Relaxed structures from a DFT study of MoCl5 adsorbed on amorphous SiO2 with 2.1 OSiMe3 and 2.1 OH per nm²

They can include metastable forms and reference structures, such as a clean host or a free molecule. Learned potentials proposed many of the starting structures, and made any amorphous part.

A slab (C9Cl5H36MoO60Si32, net moment 1 μB), relaxed in r2SCAN+rVV10 with the first 34 atoms held:
143
Lattice="12.0481 0 0 -0.1842 12.0409 0 0 0 35" pbc="T T F"
H 6.495 8.504 5
H 1.397 2.37 5.221
H 5.891 4.253 5.189
H 11.44 11.547 5.236
O 0.269 11.591 5.618
O 0.771 2.226 5.933
O 8.161 3.645 6.092
H 10.633 4.226 6.212
Si 6.606 3.958 6.436
Si 6.571 8.685 6.449
Si 0.771 0.764 6.654
O 7.192 10.182 6.744
H 2.94 4.14 6.884
Si 9.444 3.98 7.027
O 5.941 2.668 7.147
O 7.549 7.546 7.092
O 5.076 8.57 7.086
O 2.237 0.405 7.21
O 6.488 5.182 7.481
O 9.145 0.083 7.704
O 11.695 0.874 7.784
O 9.067 5.368 7.81
O 3.884 10.753 7.875
O 9.703 2.679 7.951
Si 7.654 6.183 7.968
Si 7.948 10.878 8
Si 3.326 0.06 8.346
Si 10.2 1.178 8.301
Si 4.285 9.267 8.312
O 8.806 9.659 8.647
O 2.967 8.441 8.835
O 6.863 11.426 9.101
O 5.329 9.28 9.562
O 2.308 11.819 9.685
Si 3.014 4.296 8.327
O 3.037 5.894 8.439
O 4.478 1.16 8.663
Si 5.37 2.515 8.678
O 4.378 3.74 8.99
O 1.794 3.613 9.15
O 7.323 6.439 9.536
Si 2.855 7.013 9.558
O 6.517 2.636 9.846
O 10.315 1.083 9.907
O 1.403 6.772 10.235
Si 9.195 9.477 10.213
O 11.717 3.241 10.543
O 10.673 10.033 10.453
O 4.135 7.02 10.57
Si 1.283 3.316 10.663
O 8.989 7.973 10.748
Si 7.09 11.475 10.7
O 9.034 3.153 10.829
Si 10.448 2.331 10.945
Si 4.942 8.402 10.906
Si 7.638 7.095 10.974
Si 2.012 0.305 11.13
O 7.9 0.852 11.086
Si 7.589 2.433 11.059
O 8.188 10.373 11.107
O 1.97 1.936 11.207
O 0.326 11.831 11.34
O 6.386 8.005 11.51
O 1.653 4.577 11.639
Si 1.131 6.123 11.701
O 5.833 11.229 11.684
O 3.913 9.256 11.809
Si 11.441 10.597 11.756
O 7.881 6.037 12.167
O 11.648 6.196 12.239
O 0.271 9.328 12.217
O 2.76 11.643 12.259
O 10.752 1.792 12.429
O 7.146 2.749 12.598
O 1.918 7.165 12.684
Si 3.332 10.273 12.927
O 10.418 11.198 12.881
Si 1.127 8.466 13.288
H 7.975 10.262 13.334
Si 5.942 11.166 13.328
Si 10.356 0.662 13.517
Si 8.254 6.247 13.74
O 8.786 0.894 13.809
Si 11.225 6.55 13.795
O 9.679 7.007 13.805
O 2.22 9.516 13.833
O 7.126 10.134 13.778
O 6.258 0.621 13.874
Si 7.41 1.749 13.875
O 4.548 10.632 13.914
H 7.085 8.188 14.15
O 0.053 7.839 14.317
O 8.402 4.888 14.544
O 7.151 7.265 14.472
H 1.722 12.032 14.541
O 11.542 5.29 14.707
Cl 4.27 7.523 14.659
H 7.715 4.275 14.849
O 11.206 0.84 14.859
H 1.204 2.857 15.184
H 2.31 4.236 15.242
H 10.993 9.819 15.205
O 7.29 2.537 15.274
C 1.574 12.003 15.621
Cl 5.368 4.82 15.739
C 1.536 3.698 15.798
H 2.255 0.841 16.036
H 2.085 11.119 16.006
H 4.881 0.599 16.104
Si 11.813 12.021 16.058
Si 0.118 4.836 16.178
C 11.031 10.336 16.163
H 7.6 11.619 16.2
Mo 5.753 7.046 16.307
H 10.396 3.154 16.529
H 10.008 10.417 16.539
H 4.479 2.233 16.649
H 1.529 6.839 16.578
H 2.003 3.302 16.703
Cl 6.003 9.308 16.721
H 9.06 0.642 16.79
C 5.124 1.372 16.834
Si 6.921 1.845 16.78
C 8.019 0.35 16.935
H 11.59 9.698 16.852
C 10.746 4.038 17.068
H 9.921 4.754 17.095
C 0.711 6.338 17.103
H -0.093 7.065 17.243
Cl 7.742 6.572 17.287
C 11.831 0.835 17.701
H 0.265 1.812 17.694
H 4.883 0.98 17.826
H 7.742 11.938 17.926
H 10.804 0.959 18.046
C 7.321 3.063 18.118
H 8.353 3.409 18.063
H 10.985 3.75 18.093
H 6.664 3.932 18.093
H 1.079 6.052 18.092
Cl 4.394 6.833 18.087
H 0.305 0.219 18.441
H 7.185 2.571 19.085

A slab (C9Cl5H36MoO60Si32, net moment 1 μB), relaxed in r2SCAN+rVV10 with the first 34 atoms held:
143
Lattice="12.0481 0 0 -0.1842 12.0409 0 0 0 35" pbc="T T F"
H 6.495 8.504 5
H 1.397 2.37 5.221
H 5.891 4.253 5.189
H 11.44 11.547 5.236
O 0.269 11.591 5.618
O 0.771 2.226 5.933
O 8.161 3.645 6.092
H 10.633 4.226 6.212
Si 6.606 3.958 6.436
Si 6.571 8.685 6.449
Si 0.771 0.764 6.654
O 7.192 10.182 6.744
H 2.94 4.14 6.884
Si 9.444 3.98 7.027
O 5.941 2.668 7.147
O 7.549 7.546 7.092
O 5.076 8.57 7.086
O 2.237 0.405 7.21
O 6.488 5.182 7.481
O 9.145 0.083 7.704
O 11.695 0.874 7.784
O 9.067 5.368 7.81
O 3.884 10.753 7.875
O 9.703 2.679 7.951
Si 7.654 6.183 7.968
Si 7.948 10.878 8
Si 3.326 0.06 8.346
Si 10.2 1.178 8.301
Si 4.285 9.267 8.312
O 8.806 9.659 8.647
O 2.967 8.441 8.835
O 6.863 11.426 9.101
O 5.329 9.28 9.562
O 2.308 11.819 9.685
Si 3.014 4.296 8.327
O 3.036 5.894 8.44
O 4.478 1.16 8.663
Si 5.37 2.515 8.678
O 4.378 3.74 8.99
O 1.794 3.613 9.15
O 7.323 6.439 9.536
Si 2.854 7.013 9.558
O 6.517 2.636 9.846
O 10.316 1.083 9.907
O 1.403 6.772 10.236
Si 9.196 9.477 10.213
O 11.717 3.241 10.543
O 10.673 10.033 10.453
O 4.135 7.02 10.57
Si 1.283 3.316 10.663
O 8.989 7.973 10.747
Si 7.091 11.475 10.7
O 9.034 3.153 10.829
Si 10.448 2.331 10.945
Si 4.942 8.402 10.906
Si 7.638 7.095 10.974
Si 2.013 0.306 11.13
O 7.9 0.852 11.085
Si 7.589 2.433 11.059
O 8.188 10.373 11.107
O 1.97 1.936 11.207
O 0.326 11.831 11.34
O 6.387 8.005 11.51
O 1.653 4.577 11.639
Si 1.131 6.123 11.703
O 5.834 11.23 11.684
O 3.914 9.256 11.809
Si 11.441 10.596 11.756
O 7.881 6.037 12.167
O 11.648 6.195 12.241
O 0.273 9.327 12.216
O 2.76 11.643 12.259
O 10.752 1.791 12.429
O 7.146 2.748 12.598
O 1.918 7.164 12.686
Si 3.333 10.273 12.927
O 10.42 11.197 12.881
Si 1.128 8.467 13.288
H 7.976 10.263 13.339
Si 5.942 11.167 13.329
Si 10.357 0.661 13.517
Si 8.254 6.248 13.74
O 8.787 0.892 13.808
Si 11.223 6.552 13.796
O 9.678 7.01 13.803
O 2.22 9.516 13.833
O 7.125 10.133 13.779
O 6.259 0.621 13.876
Si 7.411 1.749 13.876
O 4.548 10.633 13.914
H 7.083 8.188 14.148
O 0.052 7.842 14.317
O 8.405 4.889 14.544
O 7.15 7.265 14.471
H 1.724 12.031 14.541
O 11.538 5.294 14.712
Cl 4.269 7.526 14.67
H 7.72 4.275 14.849
O 11.206 0.839 14.86
H 1.199 2.861 15.18
H 2.308 4.238 15.231
H 10.989 9.821 15.21
O 7.293 2.537 15.274
C 1.576 12.004 15.621
Cl 5.374 4.821 15.743
C 1.536 3.701 15.791
H 2.258 0.842 16.035
H 2.086 11.119 16.007
H 4.887 0.599 16.11
Si 11.815 12.023 16.058
Si 0.123 4.842 16.18
C 11.034 10.338 16.168
H 7.606 11.62 16.201
Mo 5.758 7.047 16.311
H 10.396 3.169 16.543
H 1.541 6.843 16.568
H 10.013 10.418 16.552
H 4.484 2.232 16.658
H 2.008 3.305 16.694
Cl 6.01 9.31 16.724
H 9.067 0.644 16.79
C 5.131 1.371 16.84
Si 6.927 1.846 16.781
C 8.026 0.352 16.936
H 11.597 9.699 16.853
C 10.756 4.05 17.081
H 9.935 4.77 17.118
C 0.725 6.346 17.098
H -0.077 7.075 17.239
Cl 7.751 6.574 17.285
C 11.835 0.84 17.701
H 0.266 1.818 17.689
H 4.893 0.979 17.833
H 7.75 11.94 17.927
H 10.809 0.962 18.048
C 7.328 3.065 18.118
H 8.36 3.412 18.062
H 11.003 3.757 18.103
H 6.67 3.934 18.093
H 1.096 6.061 18.086
Cl 4.407 6.833 18.096
H 0.313 0.227 18.44
H 7.194 2.574 19.086

A slab (C9Cl5H36MoO60Si32, net moment 1 μB), relaxed in r2SCAN+rVV10 with the first 34 atoms held:
143
Lattice="12.0481 0 0 -0.1842 12.0409 0 0 0 35" pbc="T T F"
H 6.495 8.504 5
H 1.397 2.37 5.221
H 5.891 4.253 5.189
H 11.44 11.547 5.236
O 0.269 11.591 5.618
O 0.771 2.226 5.933
O 8.161 3.645 6.092
H 10.633 4.226 6.212
Si 6.606 3.958 6.436
Si 6.571 8.685 6.449
Si 0.771 0.764 6.654
O 7.192 10.182 6.744
H 2.94 4.14 6.884
Si 9.444 3.98 7.027
O 5.941 2.668 7.147
O 7.549 7.546 7.092
O 5.076 8.57 7.086
O 2.237 0.405 7.21
O 6.488 5.182 7.481
O 9.145 0.083 7.704
O 11.695 0.874 7.784
O 9.067 5.368 7.81
O 3.884 10.753 7.875
O 9.703 2.679 7.951
Si 7.654 6.183 7.968
Si 7.948 10.878 8
Si 3.326 0.06 8.346
Si 10.2 1.178 8.301
Si 4.285 9.267 8.312
O 8.806 9.659 8.647
O 2.967 8.441 8.835
O 6.863 11.426 9.101
O 5.329 9.28 9.562
O 2.308 11.819 9.685
Si 3.01 4.295 8.333
O 2.999 5.891 8.468
O 4.474 1.164 8.662
Si 5.372 2.516 8.682
O 4.383 3.748 8.987
O 1.798 3.599 9.159
O 7.308 6.45 9.525
Si 2.847 7.022 9.581
O 10.32 1.088 9.904
O 6.51 2.62 9.861
Si 9.215 9.474 10.203
O 1.411 6.796 10.304
O 10.707 9.993 10.438
O 11.716 3.259 10.549
O 4.141 7.026 10.575
Si 1.284 3.315 10.672
O 9.005 7.967 10.725
Si 7.108 11.467 10.7
O 9.025 3.153 10.826
Si 10.444 2.342 10.935
Si 4.953 8.406 10.911
Si 7.649 7.105 10.952
Si 2.008 0.3 11.133
O 7.913 0.842 11.098
Si 7.586 2.422 11.078
O 8.211 10.368 11.098
O 1.961 1.93 11.216
O 0.321 11.823 11.335
O 6.4 8.003 11.511
O 1.67 4.572 11.653
Si 11.447 10.58 11.748
O 5.854 11.198 11.681
Si 1.156 6.119 11.765
O 3.93 9.245 11.836
O 7.927 6.026 12.111
O 0.305 9.337 12.239
O 2.751 11.634 12.265
O 10.751 1.791 12.411
O 11.689 6.154 12.357
O 7.151 2.732 12.616
O 1.939 7.158 12.758
O 10.37 11.181 12.822
Si 3.346 10.279 12.939
Si 1.15 8.481 13.328
Si 5.966 11.162 13.325
H 7.996 10.241 13.433
Si 10.371 0.645 13.481
Si 8.298 6.182 13.678
O 6.308 0.614 13.848
O 9.684 7.003 13.829
O 7.116 10.108 13.814
O 8.835 0.943 13.889
Si 7.432 1.774 13.924
Si 11.239 6.577 13.89
O 2.257 9.517 13.872
O 4.56 10.665 13.914
H 7.09 8.066 14.182
O 8.366 4.699 14.257
O 0.049 7.898 14.357
O 7.156 7.13 14.457
O 11.348 0.741 14.742
H 2.003 3.573 14.736
O 11.505 5.393 14.92
H 0.582 2.638 15.205
H 8.343 4.553 15.212
O 7.232 2.466 15.363
H 10.748 9.73 15.409
Cl 5.323 5.118 15.506
H 2.401 6.388 15.493
H 4.403 0.962 15.623
C 1.313 3.365 15.56
H 1.498 10.882 15.703
Cl 4.538 8.274 15.851
H 9.328 10.66 15.901
H 4.222 2.643 16.141
Si 0.505 4.933 16.134
C 10.369 10.44 16.148
H 6.923 11.474 16.159
Si 11.382 11.998 16.198
H 1.924 0.5 16.254
C 4.645 1.674 16.414
H 1.893 2.905 16.364
C 1.805 6.235 16.397
C 1.142 11.64 16.403
Mo 6.245 6.91 16.554
Si 6.478 1.79 16.711
H 1.389 7.198 16.696
Cl 7.505 8.763 16.927
C 7.176 0.092 17.025
H 10.37 9.934 17.117
Cl 8.169 5.689 17.168
H 2.496 5.911 17.181
H 8.222 0.131 17.336
H 4.148 1.341 17.33
H 10.026 1.572 17.275
H 1.344 11.272 17.413
C 10.981 1.109 17.537
H 10.694 4.053 17.525
H 11.702 1.911 17.7
C 11.54 4.725 17.677
H 6.428 11.658 17.833
H 11.139 5.689 18
C 6.811 2.823 18.216
H 6.303 3.786 18.202
H 7.875 3.006 18.375
H 10.85 0.582 18.485
H 0.098 4.326 18.494
Cl 5.308 6.582 18.568
H 6.441 2.265 19.081

A slab (C9Cl5H36MoO60Si32, net moment 1 μB), relaxed in r2SCAN+rVV10 with the first 34 atoms held:
143
Lattice="12.0481 0 0 -0.1842 12.0409 0 0 0 35" pbc="T T F"
H 6.495 8.504 5
H 1.397 2.37 5.221
H 5.891 4.253 5.189
H 11.44 11.547 5.236
O 0.269 11.591 5.618
O 0.771 2.226 5.933
O 8.161 3.645 6.092
H 10.633 4.226 6.212
Si 6.606 3.958 6.436
Si 6.571 8.685 6.449
Si 0.771 0.764 6.654
O 7.192 10.182 6.744
H 2.94 4.14 6.884
Si 9.444 3.98 7.027
O 5.941 2.668 7.147
O 7.549 7.546 7.092
O 5.076 8.57 7.086
O 2.237 0.405 7.21
O 6.488 5.182 7.481
O 9.145 0.083 7.704
O 11.695 0.874 7.784
O 9.067 5.368 7.81
O 3.884 10.753 7.875
O 9.703 2.679 7.951
Si 7.654 6.183 7.968
Si 7.948 10.878 8
Si 3.326 0.06 8.346
Si 10.2 1.178 8.301
Si 4.285 9.267 8.312
O 8.806 9.659 8.647
O 2.967 8.441 8.835
O 6.863 11.426 9.101
O 5.329 9.28 9.562
O 2.308 11.819 9.685
Si 3.014 4.296 8.331
O 3.017 5.893 8.452
O 4.473 1.162 8.661
Si 5.366 2.514 8.669
O 4.383 3.744 8.99
O 1.804 3.605 9.164
O 7.33 6.427 9.537
Si 2.853 7.017 9.569
O 6.532 2.615 9.812
O 10.333 1.089 9.907
Si 9.204 9.468 10.209
O 1.412 6.784 10.274
O 10.689 10.009 10.459
O 11.733 3.251 10.564
O 4.142 7.019 10.569
Si 1.3 3.317 10.68
O 9.008 7.963 10.727
Si 7.101 11.477 10.698
O 9.042 3.16 10.799
Si 10.455 2.343 10.94
Si 4.965 8.392 10.906
Si 7.603 2.43 11.019
Si 7.665 7.076 10.976
Si 2.011 0.296 11.137
O 7.931 0.849 11.085
O 8.184 10.358 11.099
O 1.976 1.928 11.22
O 0.323 11.828 11.361
O 6.41 7.992 11.495
O 1.681 4.581 11.655
Si 1.159 6.13 11.744
O 5.841 11.262 11.686
O 3.952 9.241 11.836
Si 11.415 10.606 11.772
O 7.951 6.033 12.165
O 11.691 6.184 12.318
O 0.253 9.366 12.308
O 2.763 11.626 12.264
O 10.726 1.812 12.434
O 7.114 2.771 12.532
O 1.946 7.187 12.716
O 10.312 11.228 12.809
Si 3.361 10.27 12.935
Si 1.146 8.482 13.334
H 7.974 10.263 13.253
Si 5.956 11.211 13.331
Si 10.298 0.676 13.497
Si 8.262 6.352 13.75
O 9.718 7.08 13.818
O 7.165 10.222 13.782
O 6.228 0.672 13.874
O 8.76 1.024 13.887
Si 7.35 1.825 13.854
Si 11.24 6.572 13.86
O 2.271 9.509 13.87
O 4.576 10.641 13.923
H 7.085 8.256 14.142
O 7.138 7.322 14.395
O 0.102 7.846 14.385
H 4.585 4.356 14.563
O 8.43 5.018 14.611
H 7.804 4.287 14.712
O 11.21 0.717 14.81
O 11.527 5.325 14.808
O 7.123 2.744 15.152
H 10.583 9.63 15.225
H 5.657 5.452 15.444
H 4.188 1.464 15.514
C 5.001 4.584 15.55
H 0.51 2.6 15.59
H 1.935 3.641 15.571
H 9.098 10.473 15.691
H 1.288 10.916 15.793
Cl 4.21 8.175 15.973
C 10.135 10.28 15.979
C 1.032 3.389 16.134
H 4.174 4.874 16.204
Si 11.088 11.86 16.222
Si 5.894 3.112 16.253
Si -0.043 4.891 16.336
C 4.734 1.673 16.436
H 1.838 6.487 16.507
H 1.589 0.417 16.645
C 0.834 11.529 16.576
H 5.252 0.758 16.733
H 9.851 3.793 16.828
H 10.101 9.716 16.916
Cl 6.484 10.303 17.015
H 1.346 2.989 17.103
C 0.943 6.276 17.099
H 4.002 1.909 17.214
H 0.368 7.202 17.17
H 9.463 1.119 17.276
C 10.459 4.561 17.312
H 9.852 5.469 17.36
H 0.95 10.994 17.522
C 10.48 0.837 17.561
H 7.453 4.336 17.719
H 11.038 1.753 17.758
C 6.769 3.494 17.841
Mo 5.482 8.356 17.757
Cl 7.516 7.429 17.912
H 1.272 6.003 18.105
H 7.349 2.634 18.184
H 10.67 4.242 18.335
H 10.419 0.271 18.494
H 6.056 3.757 18.626
Cl 4.593 6.451 18.725
Cl 4.673 9.524 19.495

A slab (C9H36O60Si32), relaxed in r2SCAN+rVV10 with the first 34 atoms held:
137
Lattice="12.0481 0 0 -0.1842 12.0409 0 0 0 31" pbc="T T F"
H 6.495 8.504 5
H 1.397 2.37 5.221
H 5.891 4.253 5.189
H 11.44 11.547 5.236
O 0.269 11.591 5.618
O 0.771 2.226 5.933
O 8.161 3.645 6.092
H 10.633 4.226 6.212
Si 6.606 3.958 6.436
Si 6.571 8.685 6.449
Si 0.771 0.764 6.654
O 7.192 10.182 6.744
H 2.94 4.14 6.884
Si 9.444 3.98 7.027
O 5.941 2.668 7.147
O 7.549 7.546 7.092
O 5.076 8.57 7.086
O 2.237 0.405 7.21
O 6.488 5.182 7.481
O 9.145 0.083 7.704
O 11.695 0.874 7.784
O 9.067 5.368 7.81
O 3.884 10.753 7.875
O 9.703 2.679 7.951
Si 7.654 6.183 7.968
Si 7.948 10.878 8
Si 3.326 0.06 8.346
Si 10.2 1.178 8.301
Si 4.285 9.267 8.312
O 8.806 9.659 8.647
O 2.967 8.441 8.835
O 6.863 11.426 9.101
O 5.329 9.28 9.562
O 2.308 11.819 9.685
Si 3.014 4.295 8.331
O 3.014 5.892 8.454
O 4.473 1.163 8.661
Si 5.366 2.514 8.669
O 4.385 3.746 8.989
O 1.806 3.597 9.16
O 7.319 6.435 9.529
Si 2.851 7.017 9.57
O 6.53 2.616 9.812
O 10.332 1.089 9.907
Si 9.205 9.471 10.21
O 1.409 6.782 10.274
O 10.687 10.013 10.472
O 11.734 3.249 10.558
O 4.141 7.02 10.569
Si 1.302 3.311 10.677
O 9.009 7.963 10.719
Si 7.103 11.475 10.7
O 9.041 3.161 10.796
Si 10.455 2.346 10.936
Si 4.965 8.393 10.907
Si 7.603 2.431 11.018
Si 7.663 7.081 10.965
Si 2.013 0.29 11.14
O 7.928 0.85 11.085
O 8.187 10.359 11.102
O 1.977 1.924 11.222
O 0.323 11.826 11.364
O 6.411 7.995 11.495
O 1.684 4.576 11.65
Si 1.157 6.122 11.742
O 5.849 11.254 11.696
O 3.956 9.241 11.84
Si 11.417 10.607 11.785
O 7.951 6.019 12.132
O 11.69 6.163 12.321
O 0.249 9.364 12.323
O 2.759 11.615 12.268
O 10.726 1.82 12.431
O 7.114 2.769 12.532
O 1.941 7.179 12.714
O 10.328 11.236 12.836
Si 3.36 10.261 12.945
Si 1.145 8.47 13.34
Si 5.954 11.208 13.34
H 7.985 10.27 13.352
Si 10.306 0.692 13.504
Si 8.26 6.318 13.719
O 9.702 7.078 13.794
O 7.148 10.219 13.832
O 6.233 0.671 13.882
O 8.763 1.024 13.889
Si 7.353 1.827 13.851
Si 11.223 6.565 13.853
O 2.274 9.492 13.877
O 4.571 10.643 13.931
H 7.024 8.168 14.158
O 7.115 7.235 14.394
O 0.095 7.828 14.384
O 8.469 4.954 14.524
H 7.793 4.289 14.717
O 11.211 0.771 14.822
O 11.473 5.319 14.816
H 4.032 2.36 15.117
O 7.124 2.746 15.151
H 10.593 9.679 15.213
H 1.389 10.986 15.595
H 0.683 2.743 15.713
H 5.359 5.174 15.78
H 9.17 10.529 15.83
H 1.931 3.976 15.909
H 4.591 0.938 15.995
C 10.227 10.318 16.019
C 4.466 2.02 16.061
Si 11.209 11.891 16.204
C 1.008 3.578 16.338
Si 6.061 2.892 16.447
Si 11.755 4.905 16.395
C 0.977 11.575 16.416
H 1.714 0.476 16.463
H 9.743 3.484 16.564
C 5.794 4.715 16.671
H 3.739 2.229 16.85
H 6.728 5.24 16.881
H 1.265 6.772 16.899
H 10.279 9.737 16.944
C 10.158 4.313 17.14
H 9.421 5.119 17.134
H 1.244 3.191 17.333
C 0.33 6.398 17.321
H 11.653 7.215 17.288
H 1.17 11.027 17.342
H 9.683 1.093 17.492
H 5.111 4.9 17.505
C 10.728 0.818 17.645
H 7.103 1.072 17.758
H 11.294 1.735 17.812
C 6.889 2.131 17.926
H 7.829 2.636 18.158
H 10.299 3.982 18.172
H 0.508 6.151 18.371
H 10.784 0.218 18.557
H 6.246 2.2 18.807
